Relaxed surfaces of Sn3MgSc8Ru12 (I4/mmm)

Miller indices refer to the conventional cell with roughly a = 6.4 Å, c = 19.1 Å. A slab's termination, or an adsorbate's site, needn't be the most stable one. Unless it was free, the lattice is the bulk crystal's, which may come from another functional.

A (001) slab (2 Mg, 24 Ru, 16 Sc and 6 Sn atoms), relaxed in r2SCAN with the first 24 atoms held:
48
Lattice="6.348 0 0 0 6.348 0 0 0 32.4731" pbc="T T F"
Sn 0 0 12.233
Sc 3.174 0 12.244
Sc 0 3.174 12.244
Sc 3.174 3.174 12.244
Ru 1.582 1.582 13.833
Ru 4.766 1.582 13.833
Ru 1.582 4.766 13.833
Ru 4.766 4.766 13.833
Mg 0 0 15.435
Sc 3.174 0 15.435
Sc 0 3.174 15.435
Sn 3.174 3.174 15.435
Ru 1.582 1.582 17.038
Ru 4.766 1.582 17.038
Ru 1.582 4.766 17.038
Ru 4.766 4.766 17.038
Sn 0 0 18.637
Sc 3.174 0 18.627
Sc 0 3.174 18.627
Sc 3.174 3.174 18.627
Ru 1.587 1.587 20.229
Ru 4.761 1.587 20.229
Ru 1.587 4.761 20.229
Ru 4.761 4.761 20.229
Ru 1.243 1.243 7.491
Ru 5.105 1.243 7.491
Ru 1.243 5.105 7.491
Ru 5.105 5.105 7.491
Sn 3.174 3.174 8.722
Sc 3.174 0 9.034
Sc 0 3.174 9.034
Sc 0 0 9.391
Ru 1.633 1.633 10.617
Ru 4.715 1.633 10.617
Ru 1.633 4.715 10.617
Ru 4.715 4.715 10.617
Sc 0 0 21.811
Sc 3.174 0 21.806
Sc 0 3.174 21.806
Sn 3.174 3.174 21.817
Ru 1.597 1.597 23.476
Ru 4.751 1.597 23.476
Ru 1.597 4.751 23.476
Ru 4.751 4.751 23.476
Sc 3.174 0 24.924
Sc 0 3.174 24.924
Mg 3.174 3.174 24.912
Sn 0 0 24.957

A (103) slab (3 Mg, 36 Ru, 24 Sc and 9 Sn atoms), relaxed in r2SCAN with the first 24 atoms held:
72
Lattice="6.348 0 0 -3.174 13.5127 0 0 0 26.1714" pbc="T T F"
Sc 0 0.028 11.956
Sn 3.174 0.035 11.963
Ru 1.587 2.283 11.958
Ru 4.761 2.283 11.958
Sn 0 4.531 11.954
Sc 3.174 4.538 11.961
Ru -1.582 6.78 11.959
Ru 1.582 6.78 11.959
Sc 0 9.039 11.958
Sn 3.174 9.039 11.958
Ru -1.582 11.298 11.958
Ru 1.582 11.298 11.958
Ru 1.587 0.046 14.21
Ru 4.761 0.046 14.21
Sc 0 2.301 14.213
Sc 3.174 2.301 14.213
Ru 1.582 4.551 14.204
Ru 4.766 4.551 14.204
Mg 0 6.803 14.21
Sc 3.174 6.803 14.21
Ru -1.582 9.054 14.217
Ru 1.582 9.054 14.217
Sc 0 11.304 14.208
Sc 3.174 11.304 14.207
Sn 0 0.042 7.42
Sn 3.174 4.542 7.393
Sn 0 9.056 7.401
Ru 1.607 2.277 7.525
Ru 4.742 2.278 7.525
Sc 0 4.52 7.474
Ru -1.58 6.786 7.516
Ru 1.58 6.786 7.516
Sc 3.174 9.026 7.477
Ru -1.631 11.271 7.527
Ru 1.631 11.271 7.527
Sc 0 13.47 7.526
Ru 1.603 0.01 9.708
Ru 4.745 0.01 9.708
Sc 0 2.263 9.697
Sc 3.174 2.285 9.702
Ru 1.577 4.528 9.69
Ru 4.771 4.528 9.69
Sc 0 6.8 9.701
Sc 3.174 6.776 9.706
Ru -1.593 9.036 9.689
Ru 1.593 9.037 9.689
Mg 0 11.264 9.72
Sc 3.174 11.285 9.722
Sc 0 4.6 16.34
Sc 3.174 0.068 16.364
Sn 3.174 4.565 16.423
Sn 0 9.058 16.437
Sc 3.174 9.062 16.379
Sn 0 0.059 16.452
Ru 1.573 2.316 16.565
Ru 4.774 2.316 16.565
Ru -1.586 6.823 16.556
Ru 1.586 6.822 16.556
Ru -1.583 11.313 16.56
Ru 1.583 11.313 16.56
Ru 1.258 4.576 18.592
Ru 5.09 4.575 18.592
Ru -1.916 9.052 18.636
Ru 1.916 9.052 18.636
Ru -1.234 13.501 18.604
Ru 1.234 13.502 18.605
Sc 3.173 2.566 18.738
Sc 3.174 6.522 18.769
Sc 0 7.06 18.77
Sc 0 10.988 18.805
Sc 3.174 11.589 18.789
Mg 0 2.029 18.896

A (110) slab (3 Mg, 36 Ru, 24 Sc and 9 Sn atoms), relaxed in r2SCAN with the first 24 atoms held:
72
Lattice="8.9775 0 0 -4.4887 9.5876 0 0 0 26.1295" pbc="T T F"
Sc 2.244 0 11.946
Sc 6.733 0 11.946
Ru 4.489 1.602 11.939
Sc 2.244 3.192 11.946
Sc 6.733 3.192 11.946
Ru 0 4.794 11.946
Ru 4.489 4.794 11.946
Sc -2.244 6.396 11.946
Sc 2.244 6.396 11.946
Ru 0 7.985 11.939
Ru 0 1.602 11.954
Ru 4.489 7.985 11.954
Mg 0 0 14.191
Sn 4.489 0 14.191
Ru 2.237 1.602 14.191
Ru 6.741 1.602 14.191
Sn 0 3.202 14.191
Sc 4.489 3.192 14.191
Ru -2.244 4.794 14.191
Ru 2.244 4.794 14.191
Sc 0 6.396 14.191
Sn 4.489 6.386 14.191
Ru -2.252 7.985 14.191
Ru 2.252 7.985 14.191
Sc 1.937 0 7.358
Sc 7.04 0 7.358
Sc 2.536 3.196 7.392
Sc 6.442 3.196 7.392
Sc -1.953 6.392 7.392
Sc 1.953 6.392 7.392
Ru 0 4.469 7.534
Ru 4.489 5.119 7.534
Ru 4.489 1.223 7.646
Ru 0 1.922 7.55
Ru 4.489 7.665 7.55
Ru 0 8.365 7.646
Ru 2.266 1.588 9.581
Ru 6.712 1.588 9.581
Ru -2.244 4.794 9.606
Ru 2.244 4.794 9.606
Ru -2.223 8 9.581
Ru 2.223 8 9.581
Sn 0 0 9.735
Sn 4.489 3.209 9.735
Sn 0 6.379 9.735
Sc 0 3.193 9.779
Sc 4.489 6.395 9.779
Mg 4.489 0 9.902
Sc 2.229 0 16.427
Sc 6.748 0 16.427
Ru 0 1.631 16.439
Ru 4.489 1.601 16.433
Sc 2.257 3.194 16.442
Sc 6.721 3.194 16.442
Ru 0 4.778 16.449
Ru 4.489 4.81 16.449
Sc -2.232 6.394 16.442
Sc 2.232 6.394 16.442
Ru 0 7.987 16.433
Ru 4.489 7.957 16.439
Ru 2.235 1.6 18.598
Ru 6.743 1.6 18.598
Ru -2.244 4.794 18.625
Ru 2.244 4.794 18.625
Ru -2.254 7.988 18.598
Ru 2.254 7.988 18.598
Sn 0 0 18.701
Mg 4.489 0 18.687
Sc 0 3.186 18.675
Sn 4.489 3.193 18.719
Sn 0 6.394 18.719
Sc 4.489 6.402 18.675

A (101) slab (2 Mg, 24 Ru, 16 Sc and 6 Sn atoms), relaxed in r2SCAN with the first 16 atoms held:
48
Lattice="6.348 0 0 -3.174 10.0993 0 0 0 25.9548" pbc="T T F"
Sc 0 3.03 11.466
Sc 3.174 3.03 11.466
Ru -1.582 8.078 11.471
Ru 1.582 8.078 11.471
Ru 1.592 1.021 12.478
Ru 4.756 1.021 12.478
Sn 0 6.062 12.47
Sc 3.174 6.072 12.473
Ru 1.587 4.052 13.476
Ru 4.761 4.052 13.476
Mg 0 9.102 13.476
Sc 3.174 9.102 13.476
Sc 0 2.033 14.48
Sn 3.174 2.042 14.483
Ru -1.582 7.084 14.474
Ru 1.582 7.084 14.474
Mg 3.174 0.996 7.481
Sc 0 0.62 7.649
Ru -1.264 6.423 7.62
Ru 1.264 6.423 7.62
Sn 3.174 4.154 8.31
Sc 0 4.05 8.417
Ru -1.331 8.873 8.412
Ru 1.331 8.873 8.412
Ru 1.571 2.026 9.319
Ru 4.777 2.026 9.319
Sc 3.174 7.08 9.459
Sc 0 6.997 9.739
Ru 1.6 5.013 10.424
Ru 4.748 5.013 10.424
Sc 3.174 0.026 10.474
Sn 3.174 10.087 10.462
Sc 0 5.048 15.472
Sc 3.174 5.092 15.494
Ru 1.578 0.082 15.559
Ru 4.77 0.082 15.559
Sc 0 8.159 16.224
Sn 3.174 8.084 16.447
Ru 1.608 3.076 16.624
Ru 4.74 3.076 16.624
Sc 3.174 1.06 17.482
Ru -1.406 6.246 17.534
Ru 1.406 6.246 17.534
Sc 0 0.905 17.562
Ru -1.24 8.783 18.318
Ru 1.24 8.783 18.318
Sc 3.174 4.434 18.442
Sn 0 4.133 18.495

A (105) slab (4 Mg, 48 Ru, 32 Sc and 12 Sn atoms), relaxed in r2SCAN with the first 40 atoms held:
96
Lattice="6.348 0 0 -3.174 18.5414 0 0 0 27.4822" pbc="T T F"
Sc 0 6.024 11.283
Sc 3.174 6.024 11.283
Ru -1.582 15.299 11.28
Ru 1.582 15.299 11.28
Ru 1.582 8.209 11.82
Ru 4.766 8.209 11.82
Sn 0 17.48 11.832
Sc 3.174 17.475 11.823
Ru 1.587 1.12 12.374
Ru 4.761 1.12 12.374
Mg 0 10.391 12.374
Sc 3.174 10.391 12.374
Sn 0 3.302 12.916
Sc 3.174 3.307 12.924
Ru -1.582 12.573 12.927
Ru 1.582 12.573 12.927
Ru 1.582 5.483 13.467
Ru 4.766 5.483 13.467
Sc 0 14.758 13.464
Sc 3.174 14.758 13.464
Sc 0 7.674 14.015
Sn 3.174 7.674 14.015
Ru -1.587 16.945 14.015
Ru 1.587 16.945 14.015
Sc 0 0.59 14.566
Sc 3.174 0.591 14.566
Ru -1.582 9.866 14.563
Ru 1.582 9.866 14.563
Ru 1.582 2.775 15.103
Ru 4.766 2.775 15.103
Sn 0 12.047 15.114
Sc 3.174 12.042 15.106
Mg 0 4.958 15.656
Sc 3.174 4.958 15.656
Ru -1.587 14.228 15.656
Ru 1.587 14.228 15.656
Ru 1.582 7.14 16.21
Ru 4.766 7.14 16.21
Sc 0 16.415 16.207
Sn 3.174 16.41 16.198
Sn 0 0.137 7.529
Sc 3.174 0.168 7.603
Ru 1.941 9.002 7.682
Ru 4.407 9.002 7.682
Sc 0 11.201 7.967
Sc 3.174 11.574 8.021
Ru 1.604 2.212 8.098
Ru 4.744 2.212 8.098
Sn 3.174 4.406 8.434
Sc 0 4.508 8.507
Ru -1.339 13.47 8.592
Ru 1.339 13.47 8.592
Ru 1.789 6.695 8.96
Ru 4.559 6.695 8.96
Sc 3.174 15.732 9.09
Mg 0 15.844 9.125
Ru -1.586 17.999 9.601
Ru 1.586 17.999 9.601
Sn 0 8.681 9.669
Sc 3.174 8.798 9.859
Ru -1.576 10.906 10.125
Ru 1.576 10.906 10.125
Sc 0 1.711 10.202
Sc 3.174 1.703 10.228
Ru 1.576 3.902 10.687
Ru 4.772 3.902 10.687
Sn 3.174 13.092 10.739
Sc 0 13.05 10.8
Sc 0 9.32 16.744
Sc 3.174 9.324 16.728
Ru 1.586 0.021 16.834
Ru 4.762 0.021 16.834
Sn 3.174 2.24 17.237
Sc 0 2.285 17.186
Ru -1.612 11.49 17.314
Ru 1.612 11.49 17.314
Sc 0 13.529 17.579
Sc 3.174 13.724 17.839
Ru 1.581 4.471 17.951
Ru 4.767 4.471 17.951
Sn 0 6.727 18.441
Sc 3.174 6.684 18.399
Ru -1.281 15.666 18.508
Ru 1.281 15.666 18.508
Ru 1.645 8.921 18.907
Ru 4.703 8.921 18.907
Mg 3.174 17.72 19.004
Sc 0 18.227 18.99
Ru 1.313 1.729 19.357
Ru 5.035 1.729 19.357
Sc 0 10.942 19.465
Sn 3.174 11.174 19.597
Ru -1.259 13.48 19.792
Ru 1.259 13.48 19.792
Sc 3.174 3.436 19.9
Sc 0 3.934 19.906

A (102) slab (4 Mg, 48 Ru, 32 Sc and 12 Sn atoms), relaxed in r2SCAN with the first 36 atoms held:
96
Lattice="6.348 0 0 0 22.9974 0 0 0 25.495" pbc="T T F"
Ru 1.582 7.531 10.983
Ru 4.766 7.531 10.983
Ru 1.592 19.036 10.974
Ru 4.756 19.036 10.974
Sn 0 5.324 11.419
Sc 3.174 5.333 11.424
Sc 0 16.832 11.424
Sc 3.174 16.832 11.424
Ru 1.587 3.121 11.863
Ru 4.761 3.121 11.863
Ru 1.587 14.62 11.863
Ru 4.761 14.62 11.863
Sc 0 0.909 12.302
Sn 3.174 0.918 12.307
Sc 0 12.408 12.302
Sc 3.174 12.408 12.302
Ru 1.592 21.708 12.743
Ru 4.756 21.708 12.743
Ru 1.582 10.203 12.752
Ru 4.766 10.203 12.752
Mg 0 7.994 13.186
Sc 3.174 7.994 13.186
Sn 0 19.493 13.186
Sc 3.174 19.493 13.186
Ru 1.582 5.785 13.62
Ru 4.766 5.785 13.62
Ru 1.592 17.278 13.629
Ru 4.756 17.278 13.629
Sc 0 3.581 14.071
Sc 3.174 3.581 14.071
Sc 0 15.079 14.071
Sn 3.174 15.071 14.065
Ru 1.587 1.369 14.509
Ru 4.761 1.369 14.509
Ru 1.587 12.867 14.509
Ru 4.761 12.867 14.509
Ru 1.921 2.507 7.722
Ru 4.427 2.507 7.722
Sn 0 0.172 7.836
Mg 0 11.584 7.929
Sc 3.174 11.088 8.04
Sc 3.174 22.936 7.986
Ru 1.524 20.851 8.394
Ru 4.824 20.851 8.394
Ru 1.309 9.252 8.465
Ru 5.039 9.252 8.465
Sc 3.174 7.279 8.744
Sn 3.174 18.65 8.716
Sc 0 6.823 8.814
Sc 0 18.612 8.815
Ru 1.855 4.712 9.107
Ru 4.493 4.712 9.107
Ru 1.595 16.425 9.273
Ru 4.753 16.425 9.273
Sn 0 14.205 9.622
Sc 3.174 14.228 9.645
Sc 0 2.699 9.653
Sc 3.174 2.529 9.91
Ru 1.602 11.973 10.018
Ru 4.746 11.973 10.018
Ru 1.574 0.444 10.094
Ru 4.774 0.444 10.094
Sc 0 9.737 10.648
Sn 3.174 9.727 10.599
Sc 0 21.244 10.555
Mg 3.174 21.232 10.557
Sc 3.174 10.647 14.875
Sn 0 10.652 14.944
Sc 0 22.177 14.902
Sc 3.174 22.185 14.927
Ru 1.591 8.468 15.462
Ru 4.757 8.468 15.462
Ru 1.586 19.942 15.467
Ru 4.762 19.942 15.467
Sc 0 6.352 15.584
Sc 0 17.78 15.725
Sn 3.174 6.183 15.783
Mg 3.174 17.678 15.918
Ru 1.39 15.414 16.215
Ru 4.958 15.414 16.215
Ru 1.378 4.172 16.384
Ru 4.97 4.172 16.384
Sc 3.174 1.94 16.723
Sc 3.174 13.551 16.687
Sn 0 1.842 16.786
Sc 0 13.087 16.771
Ru 1.903 11.063 17.083
Ru 4.445 11.063 17.083
Ru 1.593 22.652 17.054
Ru 4.755 22.652 17.054
Sc 0 20.655 17.511
Sc 3.174 8.571 17.613
Sc 0 9.036 17.57
Sn 3.174 20.541 17.572
Ru 1.238 6.457 17.767
Ru 5.11 6.457 17.767

A (100) slab (4 Mg, 48 Ru, 32 Sc and 12 Sn atoms), relaxed in r2SCAN with the first 36 atoms held:
96
Lattice="6.348 0 0 0 19.1752 0 0 0 27.6069" pbc="T T F"
Sc 0 0 12.216
Mg 3.174 0 12.216
Sc 0 3.192 12.216
Sn 3.174 3.202 12.216
Sc 0 6.396 12.216
Sc 3.174 6.396 12.216
Sc 0 9.588 12.216
Sn 3.174 9.588 12.216
Sc 0 12.779 12.216
Sc 3.174 12.779 12.216
Sc 0 15.983 12.216
Sn 3.174 15.973 12.216
Ru 1.592 1.602 13.798
Ru 4.756 1.602 13.798
Ru 1.587 4.794 13.803
Ru 4.761 4.794 13.803
Ru 1.582 7.985 13.809
Ru 4.766 7.985 13.809
Ru 1.582 11.19 13.809
Ru 4.766 11.19 13.809
Ru 1.587 14.381 13.803
Ru 4.761 14.381 13.803
Ru 1.592 17.573 13.798
Ru 4.756 17.573 13.798
Sn 0 0 15.39
Sc 3.174 0 15.39
Sc 0 3.192 15.39
Sc 3.174 3.192 15.39
Sn 0 6.386 15.39
Sc 3.174 6.396 15.39
Mg 0 9.588 15.39
Sc 3.174 9.588 15.39
Sn 0 12.79 15.39
Sc 3.174 12.779 15.39
Sc 0 15.984 15.39
Sc 3.174 15.983 15.39
Ru 1.937 1.872 7.522
Ru 4.411 1.872 7.522
Ru 1.91 4.388 7.54
Ru 4.438 4.388 7.54
Ru 1.91 14.787 7.54
Ru 4.438 14.787 7.54
Ru 1.937 17.303 7.522
Ru 4.411 17.303 7.522
Sn 0 0 8.766
Sn 0 6.29 8.858
Sn 0 12.885 8.858
Sc 0 3.148 9.047
Sc 3.174 6.309 9.041
Sc 3.174 12.866 9.041
Sc 0 16.027 9.047
Sc 3.174 0 9.095
Mg 0 9.588 9.084
Sc 3.174 9.588 9.281
Sc 3.174 3.153 9.39
Sc 3.174 16.023 9.39
Ru 1.567 7.955 10.518
Ru 4.781 7.955 10.518
Ru 1.567 11.22 10.518
Ru 4.781 11.22 10.518
Ru 1.547 1.555 10.648
Ru 4.802 1.555 10.648
Ru 1.566 4.819 10.631
Ru 4.782 4.819 10.631
Ru 1.566 14.356 10.631
Ru 4.782 14.356 10.631
Ru 1.547 17.62 10.648
Ru 4.802 17.62 10.648
Ru 1.617 7.922 16.972
Ru 4.731 7.922 16.972
Ru 1.617 11.254 16.972
Ru 4.731 11.254 16.972
Ru 1.571 1.622 17.069
Ru 4.777 1.622 17.069
Ru 1.589 4.79 17.067
Ru 4.759 4.79 17.067
Ru 1.589 14.386 17.067
Ru 4.759 14.386 17.067
Ru 1.571 17.554 17.069
Ru 4.777 17.554 17.069
Sc 0 9.588 18.195
Sc 0 0 18.349
Mg 3.174 0 18.488
Sc 0 3.227 18.489
Sc 0 6.447 18.483
Sn 3.174 9.588 18.513
Sc 0 12.728 18.483
Sc 0 15.948 18.489
Sn 3.174 3.211 18.566
Sn 3.174 15.964 18.566
Sc 3.174 6.485 18.698
Sc 3.174 12.69 18.698
Ru 1.244 8.306 20.04
Ru 5.104 8.306 20.04
Ru 1.244 10.869 20.04
Ru 5.104 10.869 20.04

A (001) slab (4 Mg, 48 Ru, 32 Sc and 12 Sn atoms), relaxed in r2SCAN:
96
Lattice="6.348 0 0 0 12.6961 0 0 0 34.0752" pbc="T T F"
Sn 0 0.008 7.506
Sc 0 9.507 7.556
Sc 3.174 12.649 7.588
Mg 3.174 9.161 7.726
Ru 1.634 1.464 9.033
Ru 4.714 1.464 9.033
Ru 1.586 11.012 8.98
Ru 4.762 11.012 8.98
Ru 1.229 5.223 9.073
Ru 5.119 5.223 9.073
Ru 1.343 7.741 9.108
Ru 5.005 7.741 9.108
Sn 3.174 3.271 10.432
Sc 0 3.166 10.544
Sc 0 12.69 10.633
Sc 3.174 6.375 10.673
Sc 0 9.532 10.712
Sn 3.174 9.483 10.65
Sc 3.174 12.666 10.663
Sc 0 6.383 11.012
Ru 1.603 1.615 12.165
Ru 4.745 1.615 12.165
Ru 1.615 4.742 12.218
Ru 4.733 4.742 12.218
Ru 1.613 7.972 12.317
Ru 4.735 7.972 12.317
Ru 1.591 11.099 12.251
Ru 4.757 11.099 12.251
Sn 0 0.035 13.793
Sc 3.174 0.022 13.829
Sc 0 3.158 13.802
Sc 3.174 3.159 13.806
Sn 0 6.338 13.916
Sc 3.174 6.34 13.879
Sc 3.174 9.547 13.883
Sc 0 9.558 13.89
Ru 1.583 1.594 15.414
Ru 4.765 1.594 15.414
Ru 1.585 4.744 15.421
Ru 4.763 4.744 15.421
Ru 1.579 11.15 15.436
Ru 4.769 11.15 15.436
Ru 1.585 7.938 15.452
Ru 4.764 7.938 15.452
Mg 0 0.026 17.038
Sc 3.174 0.023 17.038
Sc 0 3.16 17.038
Sn 3.174 3.168 17.038
Mg 0 6.337 17.038
Sc 3.174 6.338 17.038
Sc 0 9.55 17.038
Sn 3.174 9.549 17.038
Ru 1.585 7.938 18.623
Ru 4.764 7.938 18.623
Ru 1.579 11.15 18.639
Ru 4.769 11.15 18.639
Ru 1.583 1.594 18.661
Ru 4.765 1.594 18.661
Ru 1.585 4.744 18.654
Ru 4.763 4.744 18.654
Sc 3.174 0.022 20.246
Sn 0 6.338 20.159
Sc 3.174 6.34 20.196
Sc 3.174 9.547 20.192
Sc 0 9.558 20.185
Sn 0 0.035 20.282
Sc 0 3.158 20.273
Sc 3.174 3.159 20.269
Ru 1.613 7.972 21.759
Ru 4.735 7.972 21.759
Ru 1.591 11.099 21.824
Ru 4.757 11.099 21.824
Ru 1.603 1.615 21.911
Ru 4.745 1.615 21.911
Ru 1.615 4.742 21.857
Ru 4.733 4.742 21.857
Sc 0 6.383 23.064
Sc 3.174 6.375 23.402
Sc 0 9.532 23.363
Sn 3.174 9.483 23.425
Sc 0 12.69 23.442
Sc 3.174 12.666 23.412
Sc 0 3.166 23.531
Sn 3.174 3.271 23.643
Ru 1.634 1.464 25.042
Ru 4.714 1.464 25.042
Ru 1.229 5.223 25.002
Ru 5.119 5.223 25.002
Ru 1.343 7.741 24.967
Ru 5.005 7.741 24.967
Ru 1.586 11.012 25.096
Ru 4.762 11.012 25.096
Mg 3.174 9.161 26.35
Sc 0 9.507 26.519
Sc 3.174 12.649 26.488
Sn 0 0.008 26.569
